Relaxed structures: amorphous In52Zn25Zr13Ge10 oxide

A learned potential made each cell by melting and quenching, and DFT then relaxed it at 0 K.

A cell of the glass, with its volume free (Ge4In20O58Zn10Zr5), relaxed in r2SCAN+rVV10:
97
Lattice="10.7621 0 0 0 10.7621 0 0 0 10.7621" pbc="T T T"
Zr 9.344 0.862 0.238
O 5.019 4.682 0.199
O 9.919 8.39 0.236
O 9.957 2.763 0.317
Ge 6.325 9.636 0.267
In 1.244 8.906 0.386
O 3.112 7.966 0.611
O 7.992 10.054 0.584
O 2.086 2.658 0.701
O 10.653 5.274 0.726
In 6.584 6.053 0.825
O 7.713 2.074 1.082
O 4.901 1.915 1.435
O 2.439 10.675 1.475
O 2.825 5.416 1.697
In 3.64 3.497 1.848
O 5.529 9.87 1.83
O 10.252 0.286 1.955
Zr 9.301 3.758 2.019
Zn 3.679 9.221 1.969
O 7.574 4.793 2.104
Zn 0.923 6.15 2.139
In 9.438 9.164 2.225
O 0.639 8.122 2.347
O 5.496 6.959 2.395
In 6.564 1.041 2.476
O 8.218 7.494 2.531
In 1.205 1.056 2.881
O 0.066 2.856 3.135
Zn 6.553 8.514 3.095
O 7.862 10.263 3.243
O 10.058 5.369 3.323
Zr 3.945 6.274 3.424
O 2.652 2.596 3.672
O 4.839 4.286 3.72
O 3.367 8.326 3.664
O 8.24 3.164 3.895
Zn 6.789 4.609 3.895
Ge 8.975 6.619 3.886
O 1.879 6.022 3.991
O 5.917 1.278 4.419
In 1.345 8.17 4.358
O 1.254 10.33 4.372
In 1.215 4.103 4.473
O 9.93 7.908 4.673
In 4.326 2.464 4.923
O 6.244 8.937 4.938
O 7.695 6.096 4.957
In 7.477 10.718 5.23
O 4.595 6.647 5.303
Zn 4.427 8.661 5.329
Ge 9.143 2.846 5.384
O 9.105 1.173 5.8
O 10.553 3.737 5.905
Zn 1.98 0.029 6.036
Zn 6.987 7.623 6.198
O 2.53 4.463 6.393
O 3.297 1.403 6.492
O 1.216 7.269 6.544
O 7.924 3.627 6.56
O 8.292 9.298 6.611
O 3.377 9.479 6.622
O 5.091 3.495 6.73
In 10.123 8.357 6.77
In 4.4 5.541 6.958
O 6.418 1.021 7.152
Ge 6.593 2.752 7.338
O 0.705 9.878 7.331
Zn 1.046 5.458 7.439
O 6.439 6.198 7.522
O 5.888 9.177 7.773
In 2.895 2.976 7.873
In 4.508 0.046 7.971
O 9.152 7.171 8.141
In 2.299 8.404 8.084
In 8.217 5.171 8.151
Zn 0.078 0.578 8.347
In 7.561 10.272 8.319
O 3.872 6.89 8.498
O 10.355 4.886 8.634
O 1.295 2.029 8.831
Zn 5.703 7.558 8.752
O 6.959 3.352 8.93
O 9.024 0.72 8.969
O 2.369 4.665 9.139
O 4.121 1.906 9.255
O 3.039 10.049 9.304
O 1.179 7.339 9.53
O 6.008 0.138 9.84
Zr 9.942 6.691 10.028
In 0.721 3.755 10.117
O 8.094 5.787 10.189
O 0.567 0.052 10.312
Zr 2.457 0.936 10.417
In 3.26 6.099 10.435
In 5.855 2.641 10.515
O 6.205 7.958 10.549

A cell of the glass, with its volume free (Ge4In22O61Zn10Zr5), relaxed in r2SCAN+rVV10:
102
Lattice="10.8936 0 0 0 10.8936 0 0 0 10.8936" pbc="T T T"
Zn 7.711 9.528 0.1
Zn 4.49 9.876 0.072
O 1.308 2.77 0.173
In 3.208 3.858 0.21
O 8.945 0.19 0.345
O 7.026 3.094 0.292
O 9.296 8.278 0.627
O 7.807 5.902 0.657
O 9.815 3.864 0.828
O 1.182 0.198 0.897
Ge 8.145 4.225 1.093
Zn 1.519 6.573 1.148
In 5.358 6.944 1.178
O 4.038 2.299 1.305
In 10.624 9.703 1.297
O 6.602 8.682 1.441
O 3.364 7.389 1.464
O 2.028 4.754 1.787
O 1.074 8.293 1.947
O 3.888 10.201 1.902
Zn 8.448 7.248 2.001
Zn 8.596 0.82 2.154
In 2.634 0.974 2.211
In 5.818 2.732 2.173
In 0.416 3.296 2.252
O 6.766 0.947 2.573
O 10.191 1.636 2.837
O 7.612 3.834 2.758
O 4.981 5.403 2.824
In 5.877 10.031 2.909
Zr 2.784 8.605 3.034
O 9.404 9.976 3.113
O 9.871 7.221 3.395
O 1.977 2.527 3.469
O 7.221 7.027 3.475
In 3.038 4.393 3.717
O 4.766 8.503 3.708
O 1.642 10.524 3.717
O 10.46 4.514 3.84
O 1.947 6.411 3.81
O 4.73 3.088 3.994
Ge 5.99 5.994 4.126
Ge 0.169 6.155 4.068
Zr 10.577 0.318 4.344
O 4.512 0.289 4.632
In 8.587 8.398 4.626
In 8.33 3.438 4.709
O 6.864 9.653 4.863
Ge 5.026 1.905 5.239
O 2.829 8.647 5.232
O 9.242 1.603 5.298
O 6.785 4.891 5.295
O 6.729 2.038 5.514
O 5.063 6.755 5.453
In 2.568 0.156 5.634
O 0.287 6.694 5.747
Zr 4.966 9.035 5.801
O 9.598 9.824 5.838
O 2.79 4.729 5.894
O 0.754 0.942 6.027
In 2.434 6.766 6.018
In 7.746 0.289 6.177
O 8.159 7.152 6.256
O 3.908 1.995 6.615
O 9.158 3.9 6.561
In 9.709 5.949 7.003
Zr 6.481 6.184 7.004
O 3.645 10.131 7.106
In 10.36 2.135 7.219
O 6.075 10.511 7.218
O 5.514 7.883 7.496
In 2.966 3.681 7.711
O 8.949 0.594 7.969
O 5.083 5.045 8.016
In 9.826 9.525 7.991
Zn 7.984 3.719 8.127
O 0.244 4.918 8.081
O 2.577 7.451 8.074
O 10.351 7.53 8.343
O 1.197 2.493 8.424
Zn 2.45 9.39 8.435
In 4.843 0.902 8.46
O 6.639 2.42 8.528
O 7.941 5.649 8.518
Zn 6.259 9.163 8.773
O 0.718 10.178 8.83
Zn 1.071 6.566 8.941
O 8.118 8.782 9.15
O 9.434 2.905 9.223
In 4.12 6.501 9.229
O 3.97 2.692 9.325
O 2.472 5.022 9.443
Zn 5.669 3.789 9.587
O 3.341 10.756 9.657
In 7.94 1.317 9.789
In 1.536 0.932 9.881
Zr 0.154 3.993 9.864
In 9.033 6.955 9.931
O 6.174 10.835 10.056
O 5.024 8.112 10.166
O 0.129 6.01 10.626
O 4.919 5.207 10.833

A cell of the glass, with its volume free (Ge4In20O58Zn10Zr5), relaxed in r2SCAN+rVV10:
97
Lattice="10.7792 0 0 0 10.7792 0 0 0 10.7792" pbc="T T T"
Ge 5.41 3.036 0.017
Zn 0.622 1.359 0.138
O 6.748 1.928 0.154
In 2.93 9.78 0.238
In 1.314 4.865 0.321
O 9.511 1.744 0.389
O 5.778 7.427 0.438
O 5.537 4.651 0.654
O 7.493 10.148 0.682
O 4.037 2.305 0.881
O 1.776 0.384 1.389
In 8.835 3.781 1.442
O 2.929 5.053 1.505
O 0.393 6.62 1.466
O 2.886 7.939 1.461
O 4.598 10.114 1.497
Zn 9.381 7.213 1.715
O 0.092 3.786 1.759
In 4.478 6.357 1.821
In 8.099 0.898 1.886
O 8.097 5.686 1.972
In 6.3 8.956 1.958
Ge 1.563 7.439 2.491
In 3.674 3.447 2.591
O 8.194 8.36 2.728
Zn 0.627 0.032 2.835
O 7.591 2.715 2.764
O 9.553 0.183 3.187
O 5.589 7.404 3.263
O 0.727 8.788 3.306
In 3.989 10.766 3.337
Zn 0.387 3.148 3.412
O 5.217 4.639 3.405
O 6.213 10.665 3.601
O 2.325 6.567 3.807
In 7.622 6.494 3.883
O 4.252 2.025 4.125
O 2.162 3.781 4.061
O 2.052 0.369 4.186
Zr 6.427 3.409 4.396
In 9.312 9.26 4.419
O 9.481 7.175 4.626
O 3.683 9.181 4.736
O 8.057 4.474 4.934
O 0.255 2.211 5.001
Ge 6.6 0.229 5.285
Zr 2.409 2.022 5.341
In 4.872 7.596 5.328
In 1.657 9.055 5.257
O 7.443 1.779 5.416
Zr 2.042 5.398 5.452
O 6.694 6.749 5.718
O 7.693 9.738 5.804
O 10.646 9.957 5.985
In 9.439 2.992 6.051
Zn 10.112 6.53 6.244
O 0.163 4.686 6.349
O 3.713 6.121 6.328
O 1.209 7.134 6.269
O 5.259 0.55 6.415
O 5.676 3.829 6.413
O 2.617 3.681 6.708
O 2.448 1.007 7.041
In 7.303 5.342 7.066
O 4.875 8.634 7.173
O 2.062 9.348 7.349
Zn 6.216 2.249 7.415
O 8.212 3.566 7.596
Zn 7.992 10.095 7.661
Zr 3.86 10.29 7.669
O 8.951 6.583 7.797
O 10.489 2.032 7.9
In 4.254 4.673 7.853
Zr 0.465 10.765 7.857
In 1.011 3.799 8.179
In 2.146 7.391 8.239
O 7.323 1.053 8.4
O 5.977 5.863 8.69
O 9.6 10.175 8.806
O 2.529 5.422 8.907
O 4.824 3.011 9.083
In 5.441 7.86 9.065
O 6.943 9.218 9.056
O 0.403 7.834 9.241
In 8.665 2.374 9.309
Ge 9.937 6.646 9.254
O 3.495 8.537 9.405
O 4.371 0.28 9.473
O 1.609 0.158 9.557
O 10.651 5.062 9.577
Zn 3.135 1.793 9.833
Zn 6.293 0.202 9.972
O 1.593 2.956 10.048
Zn 8.599 9.221 10.154
O 8.218 4.191 10.304
O 8.796 7.258 10.502
In 7.09 5.845 10.709

A cell of the glass, with its volume free (Ge4In20O58Zn10Zr5), relaxed in r2SCAN+rVV10:
97
Lattice="10.7233 0 0 0 10.7233 0 0 0 10.7233" pbc="T T T"
O 7.826 6.64 0.112
Zn 6.836 0.484 0.279
O 5.815 3.611 0.382
O 4.974 6.564 0.384
Zn 1.234 9.346 0.425
In 3.605 0.412 0.477
O 0.279 1.934 0.722
O 7.954 1.582 1.212
In 5.683 8.461 1.298
O 3.102 2.244 1.368
O 8.902 4.435 1.449
O 2.448 4.768 1.403
In 0.963 6.27 1.445
In 4.606 4.869 1.517
O 5.319 10.632 1.7
O 9.986 7.442 1.775
O 2.296 9.914 1.984
In 7.204 3.288 2.087
In 9.75 1.354 2.269
In 8.271 6.292 2.317
O 6.424 5.264 2.708
O 4.269 7.721 2.774
O 7.018 7.949 2.832
Zr 2.368 3.276 2.992
O 9.157 10.238 2.98
Ge 2.911 8.749 3.186
O 1.539 7.64 3.348
O 0.538 2.504 3.351
In 10.477 8.763 3.429
In 4.864 0.785 3.476
O 3.936 4.648 3.534
O 8.654 2.557 3.671
O 5.92 2.589 3.799
O 1.264 4.861 4.046
Zn 7.613 9.41 3.959
O 9.304 5.639 4.102
In 5.401 6.45 4.158
O 3.301 1.977 4.253
O 3.558 9.891 4.403
Zr 10.066 3.812 4.493
O 6.337 10.678 4.701
Zn 2.122 0.592 5.03
Zn 4.642 3.573 5.044
O 0.642 10.122 4.955
In 7.302 1.827 5.208
O 9.162 8.435 5.166
Ge 2.067 5.644 5.415
O 3.436 6.782 5.411
O 6.108 7.891 5.57
O 5.785 5.031 5.842
Zn 9.519 6.554 5.789
Zn 4.9 9.498 5.855
O 8.445 3.663 6.004
O 0.258 3.044 6.146
O 8.769 0.795 6.319
O 3.017 4.34 6.276
O 0.667 6.088 6.437
Zr 10.123 9.791 6.512
O 2.806 1.069 6.78
O 7.921 6.273 6.908
O 6.364 2.66 7.114
Ge 7.133 4.471 7.089
Ge 7.124 7.934 7.073
In 4.435 6.125 7.236
O 6.397 9.79 7.23
In 2.019 2.858 7.407
Zr 9.52 2.496 7.54
O 3.802 9.088 7.465
O 0.7 8.705 7.649
O 0.143 0.561 7.727
Zn 7.631 0.246 7.929
O 8.56 8.814 7.905
In 2.158 10.204 7.935
O 5.929 7.43 8.346
O 5.817 4.822 8.425
O 8.398 4.047 8.47
O 2.962 6.26 8.624
In 0.973 6.774 8.551
O 0.368 2.912 8.824
In 5.238 9.478 8.937
O 8.588 1.32 9.084
In 5.289 2.853 9.132
O 3.2 3.07 9.147
O 9.746 6.753 9.129
O 5.284 0.828 9.73
In 10.525 0.836 9.812
Zn 6.32 6.03 9.829
O 1.937 0.08 9.93
Zr 8.821 8.291 10.001
In 9.211 4.918 10.167
Zn 3.428 7.26 10.2
O 0.526 5.066 10.447
O 6.993 9.294 10.408
In 1.688 3.321 10.589
O 1.588 7.564 10.637
O 4.115 9.061 10.609
O 10.093 9.673 10.644

A cell of the glass, with its volume free (Ge4In20O59Zn9Zr6), relaxed in r2SCAN+rVV10:
98
Lattice="10.7579 0 0 0 10.7579 0 0 0 10.7579" pbc="T T T"
In 9.486 2.766 0.003
O 0.318 1.239 0.053
Zr 4.48 1.263 0.087
O 5.606 3.085 0.099
Zn 2.099 8.529 0.177
In 1.6 4.651 0.355
In 9.731 8.556 0.633
O 5.151 9.975 0.645
O 8.004 4.443 0.812
O 2.471 10.501 0.878
O 0.693 6.339 1.294
Ge 6.771 3.301 1.397
Ge 1.017 0.501 1.489
O 7.96 1.98 1.534
O 10.673 3.729 1.497
O 6.175 7.094 1.487
O 3.412 7.803 1.481
Zn 9.557 5.679 1.57
O 7.557 9.904 1.679
O 3.112 4.849 1.973
O 10.607 10.055 2.044
O 4.244 1.53 2.06
Zn 3.861 9.702 2.084
O 9.151 7.605 2.423
In 4.661 6.131 2.533
O 5.975 3.924 2.848
O 1.444 1.594 2.869
Zn 1.56 5.951 3.007
In 7.188 8.284 2.96
In 8.115 0.657 3.128
In 3.322 3.044 3.06
In 10.638 3.291 3.544
O 9.146 4.847 3.505
In 10.318 8.78 3.759
O 3.449 9.839 3.901
O 6.62 6.477 3.961
O 1.685 4.159 4.087
O 6.31 1.151 4.182
O 9.592 1.673 4.222
O 0.94 7.252 4.32
O 8.511 9.728 4.29
O 3.814 6.534 4.449
Zn 1.93 0.539 4.469
Ge 8.157 5.816 4.549
O 6.02 8.924 4.657
In 6.341 3.197 4.867
O 4.256 3.466 5.007
O 0.772 9.917 5.006
Zr 5.019 10.645 5.069
O 8.999 7.226 5.159
In 2.411 8.485 5.165
Zn 3.013 4.962 5.467
O 3.334 0.866 5.748
O 7.294 4.92 5.8
In 5.403 6.973 5.833
In 7.747 9.262 6.208
In 9.683 1.484 6.31
O 7.616 2.43 6.354
In 10.655 7.099 6.412
O 10.271 3.474 6.456
O 1.637 5.785 6.608
O 3.975 8.474 6.592
Zn 3.869 2.367 6.747
O 5.731 10.654 6.985
O 6.85 7.644 7.089
O 1.42 8.282 7.179
O 8.537 0.084 7.316
O 4.266 5.705 7.321
In 8.283 4.129 7.552
O 9.386 8.402 7.555
O 2.441 3.262 7.687
O 0.418 0.878 7.777
Zr 0.732 4.37 7.759
O 9.765 5.751 7.838
O 5.256 2.879 8.019
Zr 2.829 7.079 7.98
Zn 4.137 9.939 8.034
In 6.901 1.394 8.068
In 10.255 9.997 8.593
O 7.162 5.428 8.746
Zr 8.134 7.156 8.666
O 8.475 2.587 8.972
O 3.493 0.64 9.103
Zr 4.289 4.312 9.103
In 1.708 1.756 9.163
O 2.336 5.55 9.27
O 3.458 8.454 9.336
O 0.357 3.653 9.6
O 6.691 8.517 9.725
O 6.368 0.712 9.948
O 0.492 8.783 10.011
O 8.781 10.038 10.172
O 4.959 5.764 10.291
O 3.051 3.004 10.371
O 8.769 6.843 10.578
Zn 6.921 5.787 10.75
In 4.918 7.864 10.686
Ge 7.033 10.01 10.699

A cell of the glass, with its volume free (Ge4In22O61Zn10Zr5), relaxed in r2SCAN+rVV10:
102
Lattice="10.9061 0 0 0 10.9061 0 0 0 10.9061" pbc="T T T"
O 10.471 2.466 0.038
O 1.937 5.916 0.038
Ge 8.5 8.075 0.004
O 0.972 8.526 0.136
O 8.024 1.36 0.549
O 5.391 2.342 0.976
O 4.782 5.302 0.956
In 5.35 7.725 1.042
O 0.758 0.566 1.123
O 10.447 5.3 1.263
In 2.111 9.889 1.25
Zn 2.948 4.992 1.509
In 0.277 7.282 1.649
O 9.064 7.713 1.627
In 9.857 1.266 1.747
O 3.619 0.518 1.802
O 1.904 3.426 1.754
O 3.657 8.58 1.906
In 8.469 4.963 1.985
O 6.419 9.296 2.167
In 6.888 1.671 2.316
O 6.583 6.609 2.346
O 9.607 3.111 2.831
Zn 2.921 2.098 2.925
O 6.944 3.756 2.882
O 1.123 8.894 2.93
Zr 5.415 5.08 2.998
In 0.419 4.194 3.095
In 4.73 10.171 3.122
O 8.565 0.78 3.27
O 3.457 5.84 3.343
O 0.873 6.237 3.448
In 7.798 8.18 3.352
Zn 2.685 7.704 3.514
O 4.283 3.433 3.797
O 8.628 6.138 3.802
O 6.023 0.674 4.015
O 0.12 0.832 4.326
Zn 0.032 9.845 4.3
O 3.342 0.763 4.534
O 1.721 3.337 4.508
Zn 10.327 6.709 4.634
O 3.938 8.916 4.584
O 9.558 8.55 4.651
Zr 9.28 1.984 4.887
O 5.725 5.711 4.964
In 5.257 2.245 5.174
O 9.798 4.171 5.183
Zr 3.056 4.669 5.205
O 6.936 8.625 5.304
In 7.781 5.021 5.371
Zn 1.295 1.743 5.616
O 7.328 2.992 5.653
In 5.089 7.623 5.759
O 3.036 6.666 5.933
O 8.578 0.457 6.028
O 1.651 9.101 6.153
Zr 3.179 10.461 6.152
In 6.7 10.552 6.18
O 0.182 6.556 6.433
O 4.381 3.762 6.509
O 10.547 2.18 6.646
Ge 1.653 7.435 6.744
In 8.701 8.306 6.688
O 5.545 1.175 6.917
O 1.916 4.336 6.979
In 10.773 4.313 7.005
O 8.373 6.246 6.985
O 2.466 1.177 7.09
O 4.658 9.49 7.076
O 10.184 9.407 7.517
Zn 9.853 0.589 7.598
Zn 6.891 2.487 7.587
Zn 5.192 5.161 7.62
O 5.635 6.97 7.632
O 7.357 9.551 8.043
In 3.07 2.952 8.106
O 6.671 4.245 8.534
O 1.887 7.419 8.509
O 8.258 1.651 8.658
In 5.573 8.66 8.823
O 10.027 4.417 8.947
In 8.271 5.614 9.001
O 3.818 5.073 9.096
O 0.039 0.316 9.227
O 4.645 2.412 9.384
In 10.88 9.084 9.375
Ge 2.989 6.535 9.634
O 1.741 2.81 9.72
O 9.482 7.196 9.735
In 7.638 0.038 9.785
Zn 8.732 2.83 10.14
O 4.116 7.782 10.14
O 2.548 0.283 10.24
O 5.633 10.39 10.183
Ge 0.967 1.292 10.34
O 6.868 7.623 10.425
In 5.658 3.979 10.473
In 0.519 4.319 10.58
O 9.054 9.703 10.622
Zr 4.383 0.94 10.744
O 7.794 4.494 10.902
